Relaxed structures: R-3m KTbS2(0001) on F-43m GaAs(111)A

4 cells of KTbS2(0001) on 4 of GaAs(111)A, with [11-20] along [10-1]; the film is strained by −1.1% and −1.1% in the plane and +0.8% along its normal. The learned potential PET-MAD placed the film on the substrate, for up to three pairs of terminations. DFT then relaxed up to 6 Å on each side of the interface, with the rest of the substrate held and the rest of the film rigid, and the same atoms of each slab alone.

The interface (28 As, 28 Ga, 12 K, 24 S and 12 Tb atoms), relaxed in r2SCAN+rVV10:
104
Lattice="7.9899 0 0 3.9949 6.9194 0 0 0 60.48" pbc="T T F"
Ga 7.988 0.003 7.8
As 3.997 2.302 8.665
As 7.989 2.205 9.09
As 5.909 5.815 9.079
As 10.079 5.814 9.086
Ga 3.997 0.145 9.747
Ga 2.13 3.381 9.742
Ga 5.86 3.387 9.747
Ga 4.004 6.919 10.308
As 5.996 3.461 12.275
As 9.984 3.462 12.272
As 7.991 6.913 12.274
As 3.994 6.918 12.611
Ga 1.998 1.153 13.164
Ga 5.992 1.153 13.164
Ga 3.995 4.613 13.164
Ga 7.99 4.613 13.164
As 1.998 1.153 15.61
As 5.992 1.153 15.61
As 3.995 4.613 15.61
As 7.99 4.613 15.61
Ga 3.995 2.307 16.426
Ga 7.99 2.307 16.426
Ga 5.992 5.766 16.426
Ga 9.987 5.766 16.426
As 3.995 2.307 18.872
As 7.99 2.307 18.872
As 5.992 5.766 18.872
As 9.987 5.766 18.872
Ga 0 0 19.688
Ga 3.995 0 19.688
Ga 1.998 3.46 19.688
Ga 5.992 3.46 19.688
As 0 0 22.134
As 3.995 0 22.134
As 1.998 3.46 22.134
As 5.992 3.46 22.134
Ga 1.998 1.153 22.95
Ga 5.992 1.153 22.95
Ga 3.995 4.613 22.95
Ga 7.99 4.613 22.95
As 1.991 1.152 25.403
As 6.008 1.154 25.403
As 4.001 4.604 25.392
As 8 4.61 25.409
Ga 3.999 2.297 26.209
Ga 5.99 5.762 26.23
Ga 10.008 5.766 26.238
Ga 7.994 2.306 26.276
As 3.989 2.276 28.724
As 5.734 5.9 28.7
As 10.297 5.924 28.708
As 7.982 2.098 28.767
Ga 8.009 6.669 28.774
Ga 6.11 3.571 28.947
Ga 9.866 3.586 28.951
K 1.911 0.899 31.381
K 6.056 0.908 31.39
S 1.976 3.244 33.184
S 5.992 3.247 33.187
S 7.978 6.68 33.19
S 3.984 6.673 33.267
Tb 3.984 2.099 34.691
Tb 7.979 2.096 34.725
Tb 5.987 5.516 34.706
Tb 9.973 5.515 34.704
S 1.998 0.925 36.215
S 5.972 0.924 36.215
S 3.985 4.381 36.223
S 7.981 4.389 36.236
K 1.987 3.23 38.372
K 5.982 3.23 38.372
K 3.985 6.69 38.372
K 7.979 6.69 38.372
S 3.984 2.076 40.535
S 7.979 2.076 40.535
S 5.981 5.535 40.535
S 9.976 5.535 40.535
Tb 1.987 0.924 42.041
Tb 5.982 0.924 42.041
Tb 3.985 4.384 42.041
Tb 7.98 4.384 42.041
S 1.987 3.23 43.549
S 5.982 3.23 43.549
S 3.985 6.69 43.549
S 7.98 6.69 43.549
K 3.985 2.077 45.708
K 7.98 2.077 45.708
K 5.982 5.536 45.708
K 9.977 5.536 45.708
S 1.985 0.941 47.848
S 5.981 0.941 47.848
S 3.983 4.366 47.846
S 7.978 4.366 47.846
Tb 3.982 6.668 49.329
Tb 7.977 6.668 49.329
Tb 1.985 3.247 49.37
Tb 5.98 3.247 49.37
S 5.983 5.542 50.826
S 9.978 5.542 50.826
S 3.984 2.072 50.861
S 7.979 2.072 50.861
K 1.988 0.896 52.709
K 5.983 0.896 52.709

The strained slab of R-3m KTbS2(0001) alone (12 K, 24 S and 12 Tb atoms), relaxed in r2SCAN+rVV10:
48
Lattice="7.9899 0 0 3.9949 6.9194 0 0 0 34.56" pbc="T T F"
K 1.984 0.931 6.622
K 5.979 0.933 6.622
S 3.981 6.677 8.435
S 7.976 6.677 8.435
S 1.982 3.213 8.463
S 5.978 3.213 8.463
Tb 5.979 5.499 9.94
Tb 9.974 5.498 9.939
Tb 3.981 2.082 9.976
Tb 7.976 2.082 9.977
S 1.985 0.893 11.465
S 5.979 0.893 11.464
S 3.982 4.385 11.464
S 7.978 4.385 11.465
K 1.983 3.214 13.614
K 5.978 3.214 13.614
K 3.981 6.673 13.614
K 7.976 6.673 13.614
S 3.98 2.059 15.776
S 7.975 2.059 15.776
S 5.978 5.519 15.776
S 9.973 5.519 15.776
Tb 1.984 0.908 17.283
Tb 5.979 0.908 17.283
Tb 3.981 4.367 17.283
Tb 7.976 4.367 17.283
S 1.984 3.214 18.79
S 5.979 3.214 18.79
S 3.981 6.674 18.79
S 7.976 6.674 18.79
K 3.981 2.061 20.95
K 7.976 2.061 20.95
K 5.978 5.52 20.95
K 9.973 5.52 20.95
S 1.982 0.925 23.089
S 5.977 0.925 23.089
S 3.979 4.35 23.087
S 7.974 4.35 23.087
Tb 1.981 3.231 24.612
Tb 5.976 3.231 24.612
Tb 3.979 6.652 24.57
Tb 7.973 6.652 24.57
S 3.98 2.056 26.103
S 7.975 2.056 26.103
S 5.979 5.526 26.068
S 9.974 5.526 26.068
K 1.985 0.879 27.951
K 5.98 0.879 27.951

The interface (28 As, 28 Ga, 12 K, 24 S and 12 Tb atoms), relaxed in r2SCAN+rVV10:
104
Lattice="7.9899 0 0 3.9949 6.9194 0 0 0 60.48" pbc="T T F"
As 4.051 2.331 6.901
As 7.944 2.33 6.903
As 5.997 5.704 6.898
Ga 0.418 0.232 8
Ga 3.59 0.231 7.997
Ga 2.004 2.982 7.997
Ga 5.997 3.459 7.978
As 5.994 3.458 10.432
As 9.989 3.481 10.406
As 8.008 6.909 10.41
As 11.969 6.908 10.409
Ga 1.998 1.155 11.234
Ga 5.993 1.17 11.23
Ga 4.011 4.605 11.231
Ga 7.975 4.605 11.23
As 1.998 1.153 13.688
As 5.992 1.153 13.688
As 3.995 4.613 13.688
As 7.99 4.613 13.688
Ga 3.995 2.307 14.503
Ga 7.99 2.307 14.503
Ga 5.992 5.766 14.503
Ga 9.987 5.766 14.503
As 3.995 2.307 16.95
As 7.99 2.307 16.95
As 5.992 5.766 16.95
As 9.987 5.766 16.95
Ga 0 0 17.765
Ga 3.995 0 17.765
Ga 1.998 3.46 17.765
Ga 5.992 3.46 17.765
As 0 0 20.212
As 3.995 0 20.212
As 1.998 3.46 20.212
As 5.992 3.46 20.212
Ga 1.998 1.153 21.027
Ga 5.992 1.153 21.027
Ga 3.995 4.613 21.027
Ga 7.99 4.613 21.027
As 1.998 1.153 23.473
As 5.992 1.153 23.473
As 3.995 4.613 23.473
As 7.99 4.613 23.473
Ga 9.989 5.767 23.941
Ga 3.973 2.293 24.393
Ga 8.015 2.293 24.395
Ga 5.994 5.795 24.394
As 9.986 5.758 26.232
As 3.919 2.264 26.977
As 8.077 2.269 26.979
As 6.002 5.861 26.985
Ga 5.999 3.462 27.142
Ga 10.005 3.832 27.711
Ga 11.655 6.737 27.683
Ga 8.328 6.752 27.697
As 9.996 5.764 29.444
K 3.976 5.773 32.223
K 8.015 5.774 32.221
S 5.996 4.609 34.133
S 4.002 1.132 34.168
S 7.995 1.132 34.168
S 9.991 4.607 34.154
Tb 4 3.429 35.623
Tb 7.994 3.429 35.623
Tb 2.003 0.005 35.659
Tb 5.997 0.005 35.665
S 2.003 2.309 37.166
S 5.998 2.311 37.168
S 4.003 5.74 37.17
S 7.994 5.74 37.171
K 4.002 1.143 39.316
K 7.996 1.143 39.316
K 5.999 4.602 39.316
K 9.994 4.602 39.316
S 4.001 3.448 41.478
S 7.996 3.448 41.478
S 5.998 6.908 41.478
S 9.993 6.908 41.478
Tb 2.004 2.296 42.985
Tb 5.999 2.296 42.985
Tb 4.002 5.756 42.985
Tb 7.997 5.756 42.985
S 4.002 1.143 44.492
S 7.997 1.143 44.492
S 5.999 4.603 44.492
S 9.994 4.603 44.492
K 4.002 3.449 46.652
K 7.996 3.449 46.652
K 5.999 6.909 46.652
K 9.994 6.909 46.652
S 2.002 2.279 48.789
S 5.997 2.279 48.789
S 4 5.773 48.791
S 7.995 5.773 48.791
Tb 3.999 1.16 50.314
Tb 7.994 1.16 50.314
Tb 5.997 4.581 50.272
Tb 9.992 4.581 50.272
S 4.002 3.455 51.769
S 7.997 3.455 51.769
S 5.998 6.904 51.804
S 9.993 6.904 51.804
K 4.003 5.728 53.653
K 7.998 5.728 53.653
